Relaxed structures: Pnma MoGe2(100) on Fm-3m Cu(111)

3 cells of MoGe2(100) on 16 of Cu(111), with [001] along [1-21]; the film is strained by +2.1% and −2.5% in the plane and +0.8% along its normal. The learned potential PET-MAD placed the film on the substrate, for up to three pairs of terminations. DFT then relaxed up to 6 Å on each side of the interface, with the rest of the substrate held and the rest of the film rigid, and the same atoms of each slab alone.

The interface (96 Cu, 48 Ge and 24 Mo atoms), relaxed in r2SCAN+rVV10:
168
Lattice="0 8.7432 0 -10.0957 0 0 0 0 38.4" pbc="T T F"
Cu -8.833 0.724 7.456
Cu -6.309 0.724 7.456
Cu -3.785 0.724 7.456
Cu -1.261 0.724 7.456
Cu -7.571 2.909 7.456
Cu -5.047 2.909 7.456
Cu -2.523 2.909 7.456
Cu 0.001 2.909 7.456
Cu -8.833 5.095 7.456
Cu -6.309 5.095 7.456
Cu -3.785 5.095 7.456
Cu -1.261 5.095 7.456
Cu -7.571 7.281 7.456
Cu -5.047 7.281 7.456
Cu -2.523 7.281 7.456
Cu 0.001 7.281 7.456
Cu -7.572 1.452 9.484
Cu -5.048 1.452 9.484
Cu -2.524 1.452 9.484
Cu 0 1.452 9.484
Cu -8.834 3.638 9.484
Cu -6.31 3.638 9.484
Cu -3.786 3.638 9.484
Cu -1.262 3.638 9.484
Cu -7.572 5.824 9.484
Cu -5.048 5.824 9.484
Cu -2.524 5.824 9.484
Cu 0 5.824 9.484
Cu -8.834 8.009 9.484
Cu -6.31 8.009 9.484
Cu -3.786 8.009 9.484
Cu -1.262 8.009 9.484
Cu -10.091 0.002 11.516
Cu -7.567 0.002 11.516
Cu -5.043 0.002 11.516
Cu -2.519 0.002 11.516
Cu -8.829 2.188 11.516
Cu -6.305 2.188 11.516
Cu -3.781 2.188 11.516
Cu -1.257 2.188 11.516
Cu -10.091 4.374 11.516
Cu -7.567 4.374 11.516
Cu -5.043 4.374 11.516
Cu -2.519 4.374 11.516
Cu -8.829 6.559 11.516
Cu -6.305 6.559 11.516
Cu -3.781 6.559 11.516
Cu -1.257 6.559 11.516
Cu -7.575 2.9 13.536
Cu -5.033 2.9 13.536
Cu -2.511 2.917 13.545
Cu -0.003 2.915 13.546
Cu -8.827 0.728 13.578
Cu -6.305 0.728 13.595
Cu -3.782 0.727 13.575
Cu -1.256 0.719 13.56
Cu -8.829 5.121 13.564
Cu -6.305 5.118 13.568
Cu -3.781 5.121 13.563
Cu -1.256 5.122 13.558
Cu -7.571 7.301 13.601
Cu -5.038 7.302 13.6
Cu -2.513 7.303 13.594
Cu -0.001 7.303 13.594
Cu -8.843 3.636 15.539
Cu -6.303 3.594 15.505
Cu -3.765 3.642 15.541
Cu -2.508 1.446 15.592
Cu -0.005 1.446 15.597
Cu -1.257 3.694 15.57
Cu -10.081 5.871 15.637
Cu -7.557 5.866 15.648
Cu -5.052 5.869 15.643
Cu -2.526 5.869 15.638
Cu -7.565 1.442 15.655
Cu -5.042 1.442 15.65
Cu -8.85 8.044 15.695
Cu -6.303 8.009 15.711
Cu -3.758 8.047 15.694
Cu -1.259 8.055 15.714
Cu -1.261 2.296 17.547
Cu -7.51 4.267 17.465
Cu -5.104 4.279 17.468
Cu -8.911 2.199 17.61
Cu -3.699 2.207 17.596
Cu -9.999 4.394 17.615
Cu -2.601 4.399 17.628
Cu -6.295 2.151 17.728
Cu -3.807 6.624 17.74
Cu -1.255 6.617 17.707
Cu -8.8 6.622 17.752
Cu -7.565 8.723 17.757
Cu -5.042 8.722 17.76
Cu -10.09 8.728 17.933
Cu -6.304 6.582 17.976
Cu -2.521 8.73 17.965
Ge -8.008 5.13 19.499
Ge -4.526 5.122 19.494
Ge -1.226 5.055 19.483
Ge -7.9 1.479 19.624
Ge -4.644 1.473 19.624
Ge -1.214 1.406 19.668
Mo -9.637 3.289 20.431
Mo -6.269 3.343 20.428
Mo -2.901 3.283 20.431
Mo -7.969 7.699 20.42
Mo -4.568 7.698 20.418
Mo -1.222 7.685 20.441
Ge -9.651 5.866 21.193
Ge -6.267 5.894 21.159
Ge -2.889 5.864 21.194
Ge -9.626 0.673 21.562
Ge -6.269 0.666 21.562
Ge -2.912 0.673 21.561
Ge -7.946 2.992 22.399
Ge -4.593 2.99 22.398
Ge -1.221 2.978 22.403
Ge -7.948 6.603 22.89
Ge -4.59 6.604 22.891
Ge -1.222 6.602 22.911
Mo -7.951 0.346 23.59
Mo -4.587 0.346 23.59
Mo -1.221 0.345 23.593
Mo -9.633 4.715 23.582
Mo -6.269 4.723 23.58
Mo -2.906 4.715 23.582
Ge -9.633 2.209 24.301
Ge -6.269 2.212 24.302
Ge -2.906 2.209 24.301
Ge -9.634 7.386 24.795
Ge -6.269 7.386 24.795
Ge -2.904 7.386 24.795
Ge -7.952 5.059 25.583
Ge -4.587 5.059 25.583
Ge -1.221 5.059 25.583
Ge -7.952 1.474 26.04
Ge -4.586 1.474 26.04
Ge -1.221 1.474 26.04
Mo -9.635 3.348 26.722
Mo -6.269 3.348 26.722
Mo -2.904 3.348 26.722
Mo -7.951 7.723 26.769
Mo -4.586 7.723 26.769
Mo -1.221 7.723 26.769
Ge -9.632 5.847 27.491
Ge -6.267 5.847 27.491
Ge -2.902 5.847 27.491
Ge -9.635 0.698 27.988
Ge -6.269 0.698 27.988
Ge -2.904 0.698 27.988
Ge -7.951 3.025 28.766
Ge -4.586 3.025 28.766
Ge -1.22 3.025 28.766
Ge -7.947 6.621 29.221
Ge -4.582 6.621 29.221
Ge -1.217 6.621 29.221
Mo -9.632 4.732 29.82
Mo -6.267 4.732 29.82
Mo -2.901 4.732 29.82
Mo -7.953 0.371 29.919
Mo -4.588 0.371 29.919
Mo -1.223 0.371 29.919
Ge -9.637 2.258 30.68
Ge -6.272 2.258 30.68
Ge -2.906 2.258 30.68
Ge -9.63 7.224 31.007
Ge -6.265 7.224 31.007
Ge -2.9 7.224 31.007

The strained slab of Pnma MoGe2(100) alone (48 Ge and 24 Mo atoms), relaxed in r2SCAN+rVV10:
72
Lattice="0 8.7432 0 -10.0957 0 0 0 0 25.6" pbc="T T F"
Ge -7.951 5.187 6.948
Ge -4.586 5.187 6.948
Ge -1.22 5.187 6.948
Ge -7.952 1.43 7.236
Ge -4.587 1.43 7.236
Ge -1.221 1.43 7.236
Mo -9.634 3.329 8.079
Mo -6.269 3.329 8.079
Mo -2.904 3.329 8.079
Mo -7.951 7.708 8.129
Mo -4.586 7.708 8.129
Mo -1.221 7.708 8.129
Ge -9.634 5.835 8.743
Ge -6.269 5.835 8.742
Ge -2.903 5.835 8.742
Ge -9.634 0.706 9.175
Ge -6.269 0.706 9.175
Ge -2.904 0.706 9.174
Ge -7.951 2.991 10.014
Ge -4.586 2.991 10.014
Ge -1.221 2.991 10.014
Ge -7.951 6.593 10.497
Ge -4.586 6.593 10.497
Ge -1.221 6.593 10.497
Mo -7.951 0.339 11.227
Mo -4.586 0.339 11.227
Mo -1.221 0.339 11.227
Mo -9.634 4.707 11.203
Mo -6.269 4.707 11.203
Mo -2.903 4.707 11.203
Ge -9.634 2.207 11.916
Ge -6.269 2.207 11.916
Ge -2.904 2.207 11.916
Ge -9.634 7.382 12.411
Ge -6.269 7.382 12.411
Ge -2.904 7.382 12.411
Ge -7.951 5.056 13.199
Ge -4.586 5.056 13.199
Ge -1.221 5.056 13.199
Ge -7.951 1.471 13.656
Ge -4.586 1.471 13.656
Ge -1.221 1.471 13.656
Mo -9.634 3.344 14.338
Mo -6.269 3.344 14.338
Mo -2.904 3.344 14.338
Mo -7.951 7.72 14.385
Mo -4.585 7.72 14.385
Mo -1.22 7.72 14.385
Ge -9.632 5.844 15.108
Ge -6.267 5.844 15.108
Ge -2.901 5.844 15.108
Ge -9.634 0.695 15.604
Ge -6.269 0.695 15.604
Ge -2.904 0.695 15.604
Ge -7.951 3.021 16.382
Ge -4.585 3.021 16.382
Ge -1.22 3.021 16.382
Ge -7.947 6.617 16.837
Ge -4.582 6.617 16.837
Ge -1.217 6.617 16.837
Mo -9.632 4.729 17.436
Mo -6.266 4.729 17.436
Mo -2.901 4.729 17.436
Mo -7.953 0.367 17.535
Mo -4.588 0.367 17.535
Mo -1.222 0.367 17.535
Ge -9.637 2.254 18.296
Ge -6.271 2.254 18.296
Ge -2.906 2.254 18.296
Ge -9.63 7.22 18.623
Ge -6.265 7.22 18.623
Ge -2.9 7.22 18.623
